Relaxed structures: Pm-3m ScPt3(110) on C2 BaTi2O5(10-1)

3 cells of ScPt3(110) on 1 of BaTi2O5(10-1), with [001] along [010]; the film is strained by +3.1% and −1.4% in the plane and −0.1% along its normal. The learned potential PET-MAD placed the film on the substrate, for up to three pairs of terminations. DFT then relaxed up to 6 Å on each side of the interface, with the rest of the substrate held and the rest of the film rigid, and the same atoms of each slab alone.

The slab of C2 BaTi2O5(10-1) alone (15 Ba, 75 O and 30 Ti atoms), relaxed in r2SCAN+rVV10:
120
Lattice="3.9172 0 0 0 17.3775 0 0 0 35.84" pbc="T T F"
O 0.098 6.058 6.672
O 0.053 0.104 6.945
Ti 1.947 6.056 7.112
O 2.076 15.549 7.805
O 1.993 10.419 7.97
Ti 3.826 16.033 8.088
Ti 0.029 1.427 8.206
O 1.986 1.82 8.188
O 1.995 7.51 8.246
O 1.99 4.814 8.318
Ba 1.979 12.902 8.51
Ti 1.995 9.185 9.106
O 3.883 0.011 9.383
O 0.028 3.038 9.408
O 0.077 14.66 9.581
O 0.035 9.151 9.662
Ti 1.986 3.111 9.775
Ba 0.007 6.177 9.793
O 0.035 11.989 9.912
O 1.975 1.896 11.033
O 1.995 10.161 11.014
Ba 1.947 16.588 11.019
O 2.011 4.546 11.057
Ti 0.054 10.58 11.075
Ti 3.84 13.51 11.184
O 2.032 13.584 11.184
O 1.985 7.373 11.292
O 0.059 5.683 12.523
O 0.028 11.876 12.473
O 0.022 0.022 12.595
Ti 1.871 5.732 12.558
Ti 2.005 8.634 12.604
O 0.038 9.11 12.617
Ba 0.003 2.699 12.748
O 0.051 14.687 12.71
O 1.989 7.284 13.799
Ti 0.032 16.192 13.833
O 1.993 10.225 13.961
O 2.002 4.535 14.079
Ba 1.969 13.223 14.079
O 1.993 16.222 14.197
Ti 0.032 10.255 14.326
O 1.989 1.785 14.359
Ba 0.003 6.37 15.411
O 0.051 11.76 15.448
O 0.038 17.337 15.541
Ti 2.005 0.435 15.555
Ti 1.871 3.337 15.601
O 0.059 3.386 15.635
O 0.022 9.047 15.563
O 0.028 14.571 15.686
O 1.987 1.675 16.925
O 1.981 7.199 17.048
O 2.018 12.861 16.976
Ti 3.829 12.91 17.011
Ti 0.046 15.811 17.057
O 1.997 16.287 17.07
O 2.009 4.486 17.163
Ba 1.961 9.876 17.2
Ti 1.99 5.991 18.285
O 0.03 14.461 18.252
O 0.035 0.025 18.414
Ba 0.01 3.023 18.532
O 0.044 11.712 18.532
O 0.035 6.021 18.65
Ti 1.99 0.055 18.779
O 0.03 8.962 18.812
O 2.009 1.56 19.901
Ba 1.961 13.547 19.864
O 1.997 7.136 19.994
Ti 0.046 7.613 20.007
O 1.981 16.224 20.016
O 1.987 4.371 20.139
Ti 3.829 10.514 20.053
O 2.018 10.563 20.088
O 0.059 2.66 21.429
O 0.028 8.853 21.378
Ti 1.871 2.709 21.463
Ti 2.005 5.611 21.509
O 0.038 6.087 21.523
O 0.022 14.377 21.501
O 0.051 11.664 21.616
Ba 0.003 17.053 21.653
O 1.989 4.261 22.705
Ti 0.032 13.168 22.738
O 1.993 7.202 22.867
O 2.002 1.512 22.985
Ba 1.969 10.2 22.985
O 1.993 13.199 23.103
Ti 0.032 7.232 23.231
O 1.989 16.139 23.265
Ba 0.006 3.355 24.236
O 0.038 8.766 24.242
O 0.036 14.341 24.45
Ti 1.864 0.247 24.509
O 0.027 6.078 24.545
O 0.031 11.615 24.531
Ti 2.005 14.744 24.472
O 0.073 0.428 24.583
O 1.99 16.081 25.739
Ti 3.878 9.841 25.842
O 1.999 9.853 25.787
O 1.983 4.13 26.022
Ti 0.041 12.793 25.962
O 1.992 13.274 25.988
O 2.008 1.402 26.251
Ba 1.974 6.892 26.276
O 0.026 11.378 27.122
Ti 1.991 2.903 27.198
O 0.032 8.684 27.247
O 0.031 14.171 27.395
Ba 0.023 16.864 27.45
O 0.034 2.895 27.688
Ti 1.99 14.102 28.003
O 0.03 5.714 28.103
Ba 1.968 10.441 28.471
O 1.987 15.759 28.663
Ti 0.032 4.276 28.934
O 1.987 12.8 29.134
O 1.991 3.9 29.167
